Relaxed point defects in GaAlIn2O6 (P-1)

Each is one defect in a periodic cell, named by the atoms that it adds and removes. Nearby atoms may have rearranged, and its site needn't be the most stable one. Unless it was free, the lattice is the bulk crystal's, which may come from another functional.

Ga in place of one O atom (Al10Ga11In20O59, charge -1), loosely relaxed in r2SCAN:
100
Lattice="8.1819 6.2052 -0.0028 -6.2715 6.4878 5.849 4.3327 0.5744 11.6896" pbc="T T T"
O 2.591 2.648 0.472
Ga 6.8 6.728 1.194
O -0.117 1.829 1.501
In 1.908 1.159 1.81
In 2.635 4.282 1.798
O 4.667 3.905 2.48
O 5.502 6.928 2.53
O 2.953 5.898 3.28
O 3.721 8.965 3.32
O 2.19 2.765 3.364
In -1.601 5.309 4.034
In 5.798 8.451 4.037
In 4.99 5.338 4.06
O -0.28 1.774 4.371
O 0.464 4.758 4.373
O 7.076 4.774 4.36
O 1.269 7.987 4.509
Al 0.954 3.049 4.628
Ga 1.697 6.145 4.621
Ga 8.317 6.16 4.591
Al 2.527 9.285 4.608
O 4.496 3.752 5.345
O -2.266 3.831 5.362
O -1.583 6.908 5.358
O 5.148 6.943 5.373
O 2.536 5.753 6.194
O 3.308 9.22 6.161
O 1.518 2.902 6.277
O 8.836 6.023 6.341
O -4.457 6.003 6.379
Al -1.837 3.632 7.048
Al 4.89 3.68 7.044
Ga -0.991 6.647 7.117
Ga 5.811 6.728 7.068
Al -0.316 10.265 7.078
O -0.571 4.809 7.29
O 6.14 4.929 7.317
O 6.929 8.173 7.291
O 0.974 11.461 7.283
In 2.76 7.515 7.369
In 1.531 4.556 7.63
In 8.996 7.678 7.628
In 8.232 4.504 7.654
In 2.98 10.687 7.667
Ga 0.508 8.215 7.844
O 2.854 0.939 8.348
O 3.67 3.996 8.3
O 5.152 10.198 8.318
O -2.4 7.08 8.386
O 4.549 7.087 8.406
O 8.487 6.125 9.126
O 1.068 3.011 9.187
O 3.333 12.319 9.161
O 1.944 5.901 9.261
O 2.742 9.407 9.382
In 3.154 2.561 9.842
In -2.013 8.71 9.801
In -2.787 5.565 9.871
In 3.942 5.57 9.901
In 4.69 8.755 9.921
O 0.218 8.225 9.972
O 5.238 2.045 10.216
O -0.683 5.034 10.197
O 5.998 5.037 10.224
O 6.782 8.262 10.211
Ga 0.607 6.375 10.416
Ga 7.212 6.453 10.442
Al 8.01 9.543 10.43
Al 6.456 3.329 10.484
Al 1.377 9.584 10.463
O 10.583 7.32 11.141
O -2.597 7.224 11.16
O 4.016 7.235 11.193
O 3.238 4.131 11.252
O 4.785 10.362 11.291
O 8.503 9.43 12.112
O 7.723 6.329 12.184
O 1.021 6.363 12.189
O 1.784 9.388 12.152
Al 3.71 4.078 12.923
Ga -2.112 7.098 12.903
Ga 4.497 7.162 12.941
Al 5.26 10.234 12.957
O 4.913 5.356 13.188
O -0.892 8.477 13.176
O 5.735 8.534 13.211
O 6.479 11.506 13.204
In 0.383 4.83 13.47
In 7.802 7.979 13.468
In 1.159 7.953 13.55
O 2.446 4.352 14.155
O 4.003 10.506 14.205
O 3.217 7.473 14.253
O 0.664 6.392 15.008
O 1.443 9.521 15.093
In 4.279 12.132 15.707
In 3.491 9.027 15.843
O 6.318 11.545 16.058
Ga -0.614 6.719 16.331
O 3.531 10.737 17.079

Ga in place of one O atom (Al10Ga11In20O59, charge +2, atomic moments summing to 0.8 μB), loosely relaxed in r2SCAN:
100
Lattice="8.1819 6.2052 -0.0028 -6.2715 6.4878 5.849 4.3327 0.5744 11.6896" pbc="T T T"
O 2.625 2.729 0.462
Ga 6.908 6.534 1.306
O -0.095 1.735 1.439
In 1.993 1.19 1.806
In 2.651 4.252 1.932
O 4.798 3.76 2.511
O 5.57 6.866 2.566
O 2.98 5.851 3.348
O 2.227 2.737 3.387
O 3.766 8.965 3.389
In -1.584 5.32 4.039
In 5.089 5.307 4.085
In 5.868 8.46 4.073
O 0.489 4.765 4.34
O -0.235 1.766 4.357
O 7.151 4.757 4.388
O 1.251 8.03 4.379
Al 0.968 3.06 4.626
Ga 8.387 6.159 4.583
Ga 1.659 6.198 4.651
Al 2.537 9.254 4.656
O -1.496 6.978 5.347
O 5.104 6.974 5.333
O -2.265 3.875 5.401
O 4.369 3.856 5.413
O 1.483 2.945 6.29
O 8.96 6.016 6.301
O 3.029 9.116 6.319
O -4.368 6.045 6.362
O 2.201 6.045 6.37
Al -1.769 3.724 7.077
Al 4.864 3.741 7.093
Ga -0.967 6.817 7.09
Ga 5.647 6.835 7.063
Al -0.188 9.929 7.154
O -0.55 5.011 7.333
O 6.099 5.027 7.314
O 0.257 8.235 7.273
O 6.9 8.215 7.296
O 1.031 11.213 7.359
In 8.195 4.521 7.554
In 8.983 7.674 7.578
In 3.134 10.736 7.646
In 1.533 4.533 7.663
In 2.324 7.67 7.674
O 3.602 4.021 8.337
O 5.171 10.229 8.329
O 2.896 0.981 8.375
O 4.374 7.139 8.391
O -2.248 7.167 8.392
O 8.547 6.09 9.003
O 3.407 12.33 9.134
O 1.051 2.984 9.227
O 1.818 6.116 9.16
O 2.59 9.243 9.204
In 3.1 2.519 9.904
In -2.73 5.584 9.877
In 3.829 5.591 9.884
In -1.953 8.725 9.928
In 4.627 8.737 9.889
Ga 7.086 6.45 10.147
O 6.721 8.259 10.148
O -0.67 5.018 10.238
O 5.896 5.037 10.156
O 0.133 8.254 10.196
O 5.196 2.05 10.258
Al 6.425 3.351 10.467
Ga 0.531 6.442 10.466
Al 1.354 9.532 10.464
Al 7.971 9.515 10.461
O -2.617 7.21 11.194
O 3.95 7.229 11.181
O 4.776 10.333 11.24
O 3.169 4.109 11.252
O 10.437 7.082 11.26
Ga 8.802 6.066 11.773
O 1.875 9.374 12.131
O 1.042 6.317 12.21
O 8.44 9.342 12.156
Al 3.717 4.015 12.913
Ga -2.068 7.107 12.916
Ga 4.475 7.113 12.914
Al 5.285 10.175 12.895
O 4.957 5.306 13.133
O 5.767 8.457 13.139
O -0.888 8.53 13.19
O 6.462 11.487 13.244
In 0.404 4.805 13.484
In 1.167 7.957 13.513
In 7.795 7.98 13.627
O 2.478 4.312 14.168
O 3.218 7.448 14.237
O 4.023 10.446 14.16
O 0.698 6.404 15.001
O 1.432 9.552 15.083
In 4.458 12.037 15.49
In 3.474 9.049 15.756
O 6.386 11.542 16.126
Ga -0.553 6.745 16.319
O 3.502 10.871 17.175

Ga in place of one O atom (Al10Ga11In20O59, charge +4, atomic moments summing to 0.6 μB), loosely relaxed in r2SCAN:
100
Lattice="8.1819 6.2052 -0.0028 -6.2715 6.4878 5.849 4.3327 0.5744 11.6896" pbc="T T T"
O 2.699 2.597 0.47
Ga 6.797 6.523 1.186
O -0.129 1.7 1.444
In 1.924 1.109 1.717
In 2.681 4.238 1.798
O 4.815 3.723 2.494
O 5.44 6.802 2.456
O 3.767 8.97 3.344
O 2.852 5.573 3.593
In -1.587 5.3 3.827
In 5.75 8.371 3.904
In 5.16 5.302 3.979
O 1.293 8.136 4.249
O -0.356 1.681 4.31
O 0.567 4.548 4.379
O 7.173 4.729 4.373
Ga 8.401 6.148 4.604
Al 2.549 9.312 4.609
Ga 1.152 6.398 4.722
Ga 2.447 4.256 5.066
O -0.821 6.761 5.207
Al -0.068 3.091 5.284
O -1.82 3.764 5.338
O 5.136 6.931 5.295
O 4.244 3.847 5.412
O 1.43 3.05 6.282
O -4.238 5.936 6.306
O 2.111 5.855 6.261
O 3.079 9.114 6.269
O 8.888 6.097 6.357
Ga 5.755 6.839 7.009
Al -0.206 9.914 7.046
Al 4.893 3.735 7.121
Ga -0.896 6.818 7.076
O 7.047 8.308 7.126
Al -1.825 3.774 7.152
O 6.117 5.011 7.272
O 0.321 8.21 7.331
O 0.99 11.217 7.318
O -0.555 4.996 7.352
In 8.211 4.558 7.622
In 2.43 7.651 7.616
In 3.06 10.741 7.643
In 9.057 7.635 7.753
In 1.461 4.561 7.914
O 3.605 4.046 8.306
O -2.258 7.15 8.296
O 4.463 7.157 8.314
O 5.135 10.239 8.336
O 2.895 0.977 8.366
O 3.409 12.358 9.126
O 8.514 6.101 9.173
O 1.914 6.19 9.157
O 2.645 9.228 9.177
O 1.077 2.989 9.261
In -1.765 8.637 9.791
In 3.205 2.519 9.913
In -2.717 5.608 9.88
In 3.994 5.59 9.851
In 4.696 8.732 9.894
O 6.791 8.245 10.145
O 5.284 2.053 10.235
O 6.027 5.032 10.226
O -0.602 5.056 10.175
O 0.217 8.256 10.255
Al 6.501 3.338 10.473
Ga 0.634 6.441 10.498
Ga 7.231 6.449 10.478
Al 1.455 9.531 10.469
Al 7.988 9.529 10.49
O 3.989 7.225 11.136
O -2.642 7.301 11.124
O 3.248 4.154 11.205
O 10.607 7.239 11.15
O 4.767 10.37 11.205
O 1.932 9.423 12.147
O 1.155 6.316 12.221
O 8.467 9.404 12.155
O 7.662 6.332 12.256
Al 3.724 3.994 12.881
Ga -2.116 7.132 12.882
Ga 4.526 7.104 12.86
Al 5.252 10.247 12.883
O -0.885 8.531 13.134
O 5.719 8.527 13.13
O 6.48 11.534 13.125
O 4.925 5.289 13.196
In 0.362 4.838 13.446
In 1.176 7.985 13.47
In 7.734 7.979 13.505
O 2.455 4.27 14.125
O 4.015 10.584 14.131
O 3.258 7.46 14.186
O 0.737 6.404 15.001
O 1.462 9.502 15.062
In 3.509 9.111 15.637
In 4.319 12.083 15.723
O 6.386 11.574 16.059
Ga -0.567 6.739 16.297
O 3.586 10.622 17.081

Al in place of one O atom (Al11Ga10In20O59, charge +1), loosely relaxed in r2SCAN:
100
Lattice="8.1819 6.2052 -0.0028 -6.2715 6.4878 5.849 4.3327 0.5744 11.6896" pbc="T T T"
O 2.623 2.755 0.444
Ga 6.928 6.532 1.341
O -0.087 1.742 1.425
In 2.009 1.234 1.789
In 2.714 4.356 1.891
O 4.86 3.738 2.567
O 5.637 6.861 2.626
O 2.241 2.786 3.355
O 3.742 8.923 3.367
O 3.001 5.847 3.509
In -1.601 5.32 4.034
In 5.076 5.312 4.134
In 5.855 8.46 4.084
O -0.225 1.79 4.338
O 0.457 4.778 4.364
O 7.153 4.756 4.389
O 1.213 8.04 4.407
Al 0.984 3.081 4.603
Ga 8.379 6.174 4.55
Al 2.526 9.243 4.639
Ga 1.634 6.205 4.693
O 4.369 3.835 5.438
O -2.297 3.887 5.401
O -1.507 6.98 5.353
O 5.114 6.988 5.367
O 8.988 6.017 6.246
O 1.49 2.953 6.275
O 3.017 9.12 6.307
O -4.378 6.068 6.353
O 2.16 6.052 6.415
Al -1.774 3.726 7.069
Al 4.868 3.738 7.111
Ga -0.963 6.813 7.09
Ga 5.661 6.841 7.092
Al -0.169 9.925 7.182
O -0.554 5.007 7.332
O 6.104 5.026 7.292
O 0.261 8.229 7.273
O 6.912 8.227 7.263
O 1.053 11.208 7.359
In 8.201 4.532 7.52
In 8.989 7.669 7.544
In 3.151 10.743 7.63
In 1.53 4.521 7.681
In 2.329 7.677 7.69
O 3.596 4.015 8.341
O 5.164 10.238 8.315
O 2.924 1 8.377
O 4.361 7.145 8.387
O -2.247 7.168 8.387
O 8.594 6.082 8.902
O 3.409 12.351 9.11
O 1.052 2.977 9.228
O 1.822 6.109 9.18
O 2.596 9.251 9.203
In 3.087 2.521 9.922
In -2.739 5.586 9.871
In 3.839 5.591 9.892
In -1.953 8.734 9.922
In 4.636 8.727 9.894
O 5.872 5.035 10.087
O 6.7 8.265 10.069
O -0.68 5.009 10.225
Ga 7.169 6.426 10.239
O 0.141 8.243 10.2
O 5.185 2.056 10.256
Al 7.944 9.493 10.447
Al 6.413 3.377 10.453
Ga 0.524 6.426 10.473
Al 1.354 9.53 10.46
O -2.597 7.21 11.189
O 3.913 7.235 11.191
O 4.776 10.333 11.238
O 3.152 4.11 11.264
O 10.392 7.057 11.306
Al 8.897 6.04 11.715
O 8.41 9.325 12.142
O 1.874 9.368 12.127
O 0.998 6.301 12.225
Al 3.717 4.021 12.921
Ga -2.05 7.109 12.913
Ga 4.475 7.109 12.916
Al 5.289 10.158 12.892
O 4.943 5.308 13.147
O 5.757 8.45 13.146
O -0.875 8.529 13.201
O 6.446 11.486 13.248
In 0.384 4.761 13.484
In 1.171 7.947 13.512
In 7.803 7.857 13.588
O 2.466 4.308 14.168
O 3.205 7.443 14.24
O 4.028 10.421 14.159
O 0.682 6.391 15
O 1.431 9.547 15.08
In 4.45 12.038 15.44
In 3.453 9.054 15.763
O 6.367 11.54 16.118
Ga -0.569 6.75 16.312
O 3.471 10.918 17.226

Al in place of one O atom (Al11Ga10In20O59, charge +3), loosely relaxed in r2SCAN:
100
Lattice="8.1819 6.2052 -0.0028 -6.2715 6.4878 5.849 4.3327 0.5744 11.6896" pbc="T T T"
O 2.697 2.604 0.375
Ga 6.843 6.529 1.168
O -0.164 1.742 1.477
In 2.666 4.172 1.789
In 1.962 1.3 1.907
O 4.796 3.731 2.395
O 5.541 6.82 2.487
O 3.012 5.832 3.311
O 3.803 8.94 3.399
In 5.842 8.442 3.841
In 4.978 5.238 3.944
In -1.593 5.414 3.88
O 7.026 4.564 4.212
O 0.461 4.88 4.343
O -0.03 1.862 4.38
O 1.315 8.006 4.384
Ga 1.73 6.199 4.61
Al 2.545 9.274 4.645
Ga 7.745 6.139 4.713
Al 1.628 1.232 5.082
Al 0.062 3.451 5.239
O 5.85 6.795 5.201
O -1.785 3.706 5.339
O 4.349 3.812 5.343
O -1.485 6.922 5.314
O 1.395 2.776 6.238
O 2.333 6.005 6.329
O 8.856 6.273 6.255
O 3.15 9.14 6.293
O -4.412 6.079 6.482
Al 4.924 3.71 7.003
Ga -0.908 6.763 7.031
Al -0.216 9.911 7.014
Ga 5.742 6.785 7.084
Al -1.812 3.726 7.156
O -0.42 4.869 7.179
O 6.175 4.981 7.25
O 0.284 8.202 7.289
O 1.004 11.207 7.269
O 6.895 8.25 7.352
In 8.273 4.53 7.613
In 2.358 7.677 7.617
In 1.696 4.522 7.666
In 3.036 10.773 7.702
In 8.873 7.709 7.939
O 3.693 4 8.281
O 4.423 7.139 8.311
O 5.126 10.283 8.322
O 2.803 0.976 8.371
O -2.149 6.998 8.403
O 1.902 6.118 9.131
O 8.486 6.052 9.165
O 2.641 9.217 9.182
O 1.113 3.106 9.251
O 3.322 12.57 9.528
In -1.892 8.711 9.754
In 3.214 2.524 9.905
In -2.71 5.566 9.896
In 3.952 5.588 9.854
In 4.725 8.715 9.87
O 5.275 2.034 10.176
O -0.655 5.04 10.217
O 5.989 5.02 10.162
O 0.129 8.183 10.208
O 6.849 8.238 10.163
Al 6.502 3.321 10.412
Al 1.375 9.444 10.43
Ga 0.621 6.395 10.454
Ga 7.197 6.402 10.49
Al 8.028 9.551 10.507
O 4.032 7.233 11.137
O 10.605 7.242 11.139
O 3.226 4.156 11.205
O -2.91 7.331 11.23
O 4.786 10.334 11.216
O 1.878 9.44 12.102
O 1.117 6.312 12.205
O 7.689 6.283 12.223
O 8.495 9.426 12.18
Al 3.724 4.026 12.876
Ga 4.548 7.122 12.88
Al 5.276 10.221 12.893
Ga -2.146 7.137 12.968
O -0.895 8.486 13.098
O 6.47 11.547 13.116
O 4.93 5.312 13.16
O 5.758 8.528 13.156
In 0.358 4.85 13.494
In 7.794 7.94 13.477
In 1.171 7.98 13.465
O 2.475 4.348 14.139
O 4.031 10.562 14.128
O 3.24 7.508 14.152
O 0.698 6.399 15.032
O 1.47 9.515 15.002
In 3.54 9.028 15.716
In 4.346 12.075 15.715
O 6.414 11.552 16.068
Ga -0.556 6.748 16.393
O 3.627 10.631 17.038

Al in place of one O atom (Al11Ga10In20O59, charge +5), loosely relaxed in r2SCAN:
100
Lattice="8.1819 6.2052 -0.0028 -6.2715 6.4878 5.849 4.3327 0.5744 11.6896" pbc="T T T"
O 2.578 2.592 0.528
Ga 6.812 6.509 1.179
O -0.132 1.699 1.511
In 2.718 4.341 1.62
In 1.902 1.051 1.735
O 4.68 3.656 2.423
O 5.527 6.817 2.499
O 2.99 5.799 3.26
O 3.787 8.938 3.371
In 4.96 5.246 3.936
In -1.61 5.413 3.899
In 5.813 8.46 3.851
O 7.048 4.585 4.214
O 0.448 4.852 4.349
O -0.026 1.873 4.395
O 1.288 7.96 4.364
Ga 1.719 6.162 4.593
Al 2.515 9.224 4.609
Ga 7.683 6.189 4.743
Al 1.606 1.211 5.174
O 5.816 6.806 5.204
Al 0.029 3.444 5.264
O 4.364 3.792 5.322
O -1.557 6.94 5.334
O -1.809 3.718 5.35
O 1.387 2.78 6.247
O 8.847 6.261 6.25
O 3.139 9.033 6.247
O 2.344 5.969 6.306
O -4.374 5.896 6.368
Al 4.928 3.718 7.009
Ga -0.951 6.786 7.039
Al -0.269 9.886 7.032
Ga 5.731 6.806 7.092
Al -1.833 3.751 7.164
O -0.458 4.917 7.216
O 6.168 4.998 7.256
O 0.257 8.192 7.343
O 6.898 8.272 7.332
O 0.961 11.174 7.294
In 8.258 4.532 7.649
In 2.351 7.62 7.623
In 3.003 10.642 7.592
In 1.699 4.514 7.663
In 8.862 7.731 7.961
O 3.706 3.992 8.288
O 4.431 7.143 8.331
O 5.1 10.33 8.316
O 2.793 0.982 8.37
O -2.253 7.167 8.405
O 1.942 6.085 9.129
O 8.482 6.066 9.151
O 2.667 9.219 9.161
O 1.114 3.131 9.255
O -4.752 6.556 9.506
In 3.217 2.525 9.908
In -2.727 5.606 9.887
In 3.992 5.573 9.862
In -1.645 8.663 9.852
In 4.723 8.734 9.879
O 6.841 8.278 10.129
O 5.287 2.005 10.235
O -0.664 5.098 10.201
O 0.292 8.165 10.241
O 6.033 5.013 10.259
Ga 7.198 6.455 10.449
Al 6.505 3.296 10.471
Ga 0.708 6.355 10.478
Al 1.47 9.487 10.454
Al 8.011 9.595 10.489
O 4.049 7.228 11.137
O 10.642 7.232 11.14
O 3.285 4.138 11.226
O -2.895 7.432 11.206
O 4.761 10.378 11.206
O 7.834 6.385 12.143
O 1.926 9.46 12.132
O 1.196 6.302 12.217
O 8.499 9.455 12.152
Al 3.758 4.01 12.902
Ga 4.53 7.132 12.886
Al 5.257 10.245 12.888
Ga -2.148 7.157 12.976
O -0.877 8.492 13.074
O 5.749 8.542 13.131
O 6.465 11.571 13.09
O 4.973 5.31 13.186
In 0.367 4.861 13.468
In 1.184 7.985 13.464
In 7.786 7.997 13.466
O 2.495 4.332 14.146
O 4.023 10.562 14.146
O 3.239 7.496 14.169
O 0.692 6.384 14.99
O 1.457 9.506 15.047
In 3.535 9.018 15.719
In 4.313 12.062 15.733
O 6.369 11.499 16.06
Ga -0.595 6.688 16.3
O 3.553 10.617 17.066

Al in place of one O atom (Al11Ga10In20O59, charge +4, atomic moments summing to 0.6 μB), loosely relaxed in r2SCAN:
100
Lattice="8.1819 6.2052 -0.0028 -6.2715 6.4878 5.849 4.3327 0.5744 11.6896" pbc="T T T"
O 2.646 2.595 0.443
Ga 6.827 6.52 1.174
O -0.147 1.721 1.492
In 2.691 4.249 1.718
In 1.934 1.174 1.819
O 4.747 3.691 2.413
O 5.535 6.82 2.495
O 3.003 5.816 3.291
O 3.794 8.936 3.381
In 5.827 8.453 3.846
In 4.97 5.246 3.943
In -1.608 5.415 3.889
O 7.04 4.581 4.216
O 0.447 4.87 4.348
O -0.039 1.872 4.388
O 1.301 7.981 4.372
Ga 1.721 6.178 4.602
Al 2.53 9.246 4.623
Ga 7.711 6.173 4.733
Al 1.614 1.226 5.125
O 5.828 6.804 5.206
Al 0.041 3.451 5.254
O -1.804 3.716 5.346
O 4.361 3.806 5.337
O -1.521 6.932 5.323
O 1.389 2.78 6.24
O 2.337 5.985 6.319
O 8.855 6.271 6.253
O 3.146 9.082 6.265
O -4.394 5.991 6.423
Al 4.929 3.716 7.01
Ga -0.925 6.774 7.033
Al -0.239 9.898 7.022
Ga 5.737 6.797 7.09
Al -1.823 3.74 7.16
O -0.438 4.893 7.197
O 6.174 4.991 7.255
O 0.275 8.196 7.312
O 6.898 8.263 7.34
O 0.984 11.191 7.282
In 8.267 4.532 7.63
In 2.356 7.648 7.62
In 3.023 10.703 7.635
In 1.698 4.515 7.665
In 8.868 7.718 7.95
O 3.699 3.996 8.284
O 4.427 7.141 8.322
O 5.114 10.307 8.32
O 2.798 0.98 8.372
O -2.199 7.082 8.404
O 1.923 6.101 9.13
O 8.483 6.059 9.159
O 2.656 9.223 9.168
O 1.111 3.117 9.252
O 3.38 12.675 9.521
In -1.755 8.686 9.813
In 3.213 2.525 9.908
In -2.721 5.586 9.893
In 3.972 5.579 9.86
In 4.724 8.725 9.876
O 6.844 8.252 10.148
O 5.277 2.021 10.201
O 6.007 5.013 10.206
O -0.661 5.069 10.208
O 0.215 8.176 10.225
Al 6.502 3.306 10.436
Al 1.427 9.469 10.44
Ga 0.666 6.374 10.467
Ga 7.196 6.421 10.475
Al 8.016 9.571 10.497
O 4.036 7.231 11.137
O 10.623 7.237 11.14
O 3.254 4.147 11.217
O -2.903 7.386 11.218
O 4.774 10.356 11.212
O 1.905 9.451 12.115
O 1.158 6.306 12.21
O 7.761 6.321 12.189
O 8.493 9.438 12.165
Al 3.742 4.018 12.89
Ga 4.539 7.126 12.882
Al 5.268 10.233 12.891
Ga -2.148 7.148 12.972
O -0.885 8.489 13.086
O 5.753 8.534 13.142
O 6.468 11.56 13.103
O 4.952 5.311 13.172
In 0.363 4.854 13.478
In 1.178 7.982 13.462
In 7.789 7.962 13.47
O 2.483 4.34 14.141
O 4.028 10.563 14.137
O 3.238 7.501 14.159
O 0.691 6.39 15.009
O 1.464 9.509 15.022
In 3.538 9.023 15.715
In 4.327 12.068 15.724
O 6.389 11.522 16.065
Ga -0.582 6.717 16.343
O 3.593 10.622 17.051

In in place of one O atom (Al10Ga10In21O59, charge +1), loosely relaxed in r2SCAN:
100
Lattice="8.1819 6.2052 -0.0028 -6.2715 6.4878 5.849 4.3327 0.5744 11.6896" pbc="T T T"
O 2.617 2.777 0.456
Ga 6.946 6.542 1.321
O -0.07 1.758 1.457
In 2.017 1.217 1.774
In 2.623 4.307 1.997
O 4.848 3.724 2.543
O 5.627 6.873 2.603
O 2.229 2.741 3.39
O 3.754 8.972 3.405
O 2.994 5.839 3.516
In -1.602 5.32 4.036
In 5.098 5.304 4.1
In 5.868 8.458 4.084
O -0.231 1.775 4.36
O 0.468 4.762 4.352
O 7.162 4.752 4.394
O 1.25 8.02 4.385
Ga 8.393 6.163 4.546
Al 0.97 3.063 4.626
Ga 1.63 6.195 4.717
Al 2.514 9.265 4.661
O 5.094 6.98 5.343
O 4.378 3.841 5.422
O -2.282 3.881 5.402
O -1.481 6.967 5.353
O 9.009 6.009 6.236
O 1.496 2.958 6.285
O -4.374 6.06 6.343
O 3.01 9.12 6.321
O 2.168 6.039 6.429
Al -1.774 3.717 7.073
Al 4.866 3.74 7.099
Ga -0.954 6.804 7.094
Ga 5.651 6.833 7.064
Al -0.157 9.905 7.161
O -0.553 4.996 7.341
O 6.108 5.024 7.277
O 0.274 8.207 7.303
O 6.909 8.213 7.25
O 1.045 11.21 7.376
In 8.215 4.522 7.503
In 9 7.665 7.533
In 3.142 10.748 7.631
In 1.524 4.516 7.702
In 2.334 7.671 7.697
O 3.595 4.014 8.334
O 5.161 10.24 8.311
O 2.906 0.98 8.368
O 4.373 7.14 8.387
O -2.244 7.164 8.383
O 8.546 6.093 8.871
O 3.414 12.348 9.101
O 1.053 2.974 9.233
O 1.822 6.111 9.185
O 2.595 9.25 9.204
In 3.114 2.518 9.908
In -2.73 5.586 9.866
In 3.824 5.589 9.894
In -1.941 8.725 9.924
In 4.623 8.743 9.891
O 6.687 8.304 10.039
O 5.851 5.018 10.057
Ga 7.089 6.452 10.084
O 5.213 2.062 10.25
O -0.669 5.014 10.239
O 0.143 8.242 10.208
Al 6.427 3.379 10.453
Ga 0.531 6.432 10.482
Al 1.357 9.526 10.463
Al 7.952 9.496 10.455
O -2.597 7.207 11.186
O 3.922 7.24 11.181
O 4.762 10.349 11.235
O 3.145 4.114 11.262
O 10.569 7.121 11.254
In 8.665 6.115 11.864
O 1.883 9.354 12.125
O 1.042 6.31 12.224
O 8.394 9.312 12.161
Al 3.707 4.02 12.917
Ga -2.065 7.104 12.917
Ga 4.456 7.123 12.911
Al 5.275 10.189 12.89
O 4.921 5.319 13.145
O 5.73 8.474 13.142
O -0.885 8.527 13.193
O 6.469 11.485 13.224
In 0.397 4.781 13.473
In 1.161 7.957 13.526
In 7.733 7.956 13.717
O 2.464 4.309 14.17
O 3.205 7.449 14.246
O 4.027 10.454 14.156
O 0.685 6.396 14.998
O 1.44 9.553 15.077
In 4.406 12.053 15.511
In 3.477 9.053 15.758
O 6.369 11.546 16.105
Ga -0.579 6.75 16.304
O 3.59 10.781 17.166

In in place of one O atom (Al10Ga10In21O59, charge +3), loosely relaxed in r2SCAN:
100
Lattice="8.1819 6.2052 -0.0028 -6.2715 6.4878 5.849 4.3327 0.5744 11.6896" pbc="T T T"
O 2.625 2.696 0.462
Ga 6.906 6.505 1.234
O -0.098 1.706 1.45
In 1.985 1.193 1.839
In 2.626 4.255 1.88
O 4.777 3.771 2.443
O 5.551 6.839 2.47
O 2.977 5.842 3.311
O 2.227 2.76 3.395
O 3.797 8.937 3.376
In 5.103 5.293 3.982
In 5.901 8.451 3.983
In -1.554 5.305 4.055
O -0.225 1.752 4.386
O 0.514 4.772 4.391
O 7.157 4.77 4.39
O 1.302 8.016 4.424
Al 0.978 3.058 4.648
Ga 8.409 6.151 4.628
Ga 1.712 6.185 4.672
Al 2.641 9.18 4.712
O 5.027 6.985 5.208
O -1.514 6.969 5.346
O -2.232 3.818 5.398
O 4.439 3.904 5.417
O 1.496 2.931 6.314
O -4.303 6.031 6.415
O 8.934 6.024 6.377
O 2.274 6.054 6.407
O 3.121 9.04 6.393
Ga 5.587 6.878 6.884
Al -1.77 3.713 7.09
Al 4.882 3.783 7.116
Ga -1.005 6.808 7.086
Al -0.216 9.938 7.082
O -0.548 5.006 7.34
O 0.216 8.238 7.252
O 6.886 8.169 7.333
O 1.04 11.184 7.31
O 6.122 5.123 7.404
In 8.238 4.512 7.619
In 9.003 7.674 7.632
In 1.538 4.533 7.665
In 2.221 7.689 7.707
In 3.142 10.729 7.663
O 2.876 0.935 8.381
O 3.609 4.039 8.363
O -2.248 7.181 8.408
O 5.182 10.212 8.361
O 4.703 7.058 8.565
O 1.046 2.982 9.228
O 1.823 6.14 9.173
O 8.333 6.143 9.182
O 2.592 9.214 9.224
O 3.409 12.316 9.167
Ga 6.482 6.553 9.361
In 3.128 2.499 9.887
In -2.718 5.609 9.878
In -1.965 8.76 9.926
In 3.749 5.561 9.998
In 4.601 8.798 9.992
O -0.671 5.018 10.234
O 5.86 5.036 10.248
O 6.705 8.217 10.226
O 0.122 8.267 10.188
O 5.22 2.021 10.261
Al 6.423 3.35 10.471
Ga 0.501 6.455 10.478
Al 1.338 9.54 10.481
Al 7.949 9.503 10.455
O 10.523 7.078 11.163
O -2.618 7.239 11.198
O 3.89 7.251 11.214
O 3.12 4.051 11.286
O 4.753 10.409 11.286
In 8.504 6.153 11.408
O 1.854 9.402 12.15
O 8.425 9.363 12.149
O 1.032 6.328 12.213
Al 3.722 3.986 12.927
Ga -2.059 7.141 12.914
Ga 4.475 7.118 12.932
Al 5.294 10.215 12.925
O 4.923 5.304 13.143
O 5.73 8.494 13.166
O -0.886 8.564 13.211
O 6.464 11.524 13.292
In 0.409 4.81 13.494
In 1.176 7.96 13.528
In 7.762 7.983 13.59
O 2.487 4.32 14.165
O 4.028 10.498 14.19
O 3.228 7.46 14.261
O 0.743 6.401 15.01
O 1.439 9.567 15.087
In 4.685 11.98 15.55
In 3.51 9.029 15.767
O 6.553 11.482 16.21
Ga -0.451 6.747 16.368
O 3.559 10.823 17.073
